Relaxed structures: Cr4NiGaS8

One point defect at a time was put into Cr4NiGaS8: S-on-Cr antisite; Ni-on-Cr antisite. The perfect cell has 28 atoms. Its lattice was held, and the atoms relaxed.

A neutral S-on-Cr antisite in Cr4NiGaS8 (F-43m), 28-atom cell, spin-polarized, relaxed in PBEsol:
28
Lattice="-4.8618 0 -4.8618 -4.8618 0 4.8618 0 9.7237 0" pbc="T T T"
Ni -4.848 0.025 -4.848
S -3.766 6.039 -3.766
S -3.593 1.231 -3.593
S -3.538 3.55 -3.538
Ga -2.435 7.322 -2.435
S -1.269 1.267 -1.269
S -6.138 6.136 -1.276
Cr -6.144 8.461 -1.282
Cr -3.599 1.239 -1.246
S -3.594 3.594 -1.221
Cr -1.236 3.605 -1.236
S -5.984 1.114 -1.122
S -1.124 5.99 -1.124
S -3.763 8.604 -1.104
Ni -4.876 4.841 -0.015
S -3.746 1.092 1.116
S -1.164 3.771 1.109
S -5.966 8.604 1.099
S -1.254 8.475 1.249
Cr -6.108 1.239 1.263
S -6.083 3.594 1.267
S -3.607 6.104 1.255
Cr -1.261 6.136 1.25
Cr -3.587 8.436 1.274
Ga -2.441 2.419 2.421
Cr -3.611 6.136 3.601
S -3.613 8.475 3.608
S -3.753 3.771 3.698

A neutral S-on-Cr antisite in Cr4NiGaS8 (F-43m), 28-atom cell, spin-polarized, relaxed in r2SCAN (doubtful):
28
Lattice="-4.9575 0 -4.9575 -4.9575 0 4.9575 0 9.9149 0" pbc="T T T"
Ni -4.948 0.029 -4.948
S -3.802 6.176 -3.802
S -3.652 1.292 -3.652
S -3.55 3.589 -3.55
Ga -2.485 7.446 -2.485
Cr -3.688 1.276 -1.26
S -1.316 1.316 -1.316
Cr -1.263 3.688 -1.263
S -6.264 6.272 -1.306
Cr -6.238 8.641 -1.281
S -6.129 1.172 -1.172
S -3.674 3.676 -1.224
S -1.159 6.121 -1.159
S -3.809 8.768 -1.154
Ni -4.973 4.926 -0.016
S -3.812 1.136 1.145
S -1.219 3.804 1.14
S -6.111 8.768 1.149
Cr -6.218 1.276 1.27
S -6.182 3.676 1.283
S -3.671 6.241 1.287
Cr -1.281 6.221 1.279
Cr -3.691 8.618 1.266
S -1.299 8.595 1.293
Ga -2.513 2.509 2.444
S -3.817 3.804 3.739
Cr -3.679 6.221 3.677
S -3.664 8.595 3.659

A neutral Ni-on-Cr antisite in Cr4NiGaS8 (F-43m), 28-atom cell, spin-polarized, relaxed in PBEsol:
28
Lattice="-4.8618 0 -4.8618 -4.8618 0 4.8618 0 9.7237 0" pbc="T T T"
Ni -4.845 0.046 -4.845
S -5.925 3.75 -3.748
S -3.745 5.916 -3.745
S -3.595 1.299 -3.595
Ni -3.571 3.587 -3.571
S -6.099 8.47 -3.616
Ga -2.453 7.286 -2.453
Cr -3.611 1.264 -1.269
S -1.275 1.271 -1.275
S -3.594 3.59 -1.264
Cr -1.264 3.604 -1.264
S -6.132 6.128 -1.27
Cr -6.144 8.467 -1.283
S -8.478 8.47 -1.237
S -5.99 1.123 -1.128
S -8.61 3.75 -1.064
S -1.119 5.978 -1.119
S -3.761 8.603 -1.107
Ni -4.873 4.828 -0.011
S -3.747 1.102 1.115
S -5.969 8.603 1.101
Cr -6.131 1.264 1.25
S -6.126 3.59 1.267
S -3.6 6.099 1.262
Cr -1.258 6.128 1.255
Cr -3.58 8.447 1.282
Ga -2.446 2.478 2.416
Cr -3.606 6.128 3.604

A neutral Ni-on-Cr antisite in Cr4NiGaS8 (F-43m), 28-atom cell, spin-polarized, relaxed in r2SCAN (doubtful):
28
Lattice="-4.9575 0 -4.9575 -4.9575 0 4.9575 0 9.9149 0" pbc="T T T"
Ni -4.93 0.034 -4.93
S -6.081 3.794 -3.798
S -3.802 6.083 -3.802
Ni -3.658 3.677 -3.658
S -3.634 1.341 -3.634
Ga -2.505 7.44 -2.505
Cr -3.677 1.287 -1.265
S -1.309 1.308 -1.309
S -3.64 3.649 -1.276
Cr -1.27 3.67 -1.27
S -6.271 6.3 -1.314
Cr -6.249 8.661 -1.292
S -6.119 1.174 -1.162
S -1.165 6.11 -1.165
S -3.815 8.767 -1.166
S -8.756 3.794 -1.123
Ni -4.961 4.918 -0.004
S -6.124 8.767 1.142
S -3.796 1.141 1.161
Cr -6.223 1.287 1.281
S -6.233 3.649 1.317
S -3.653 6.245 1.305
Cr -1.274 6.21 1.259
Cr -3.701 8.629 1.256
S -1.309 8.593 1.28
Ga -2.49 2.518 2.468
S -3.677 8.593 3.648
Cr -3.698 6.21 3.684
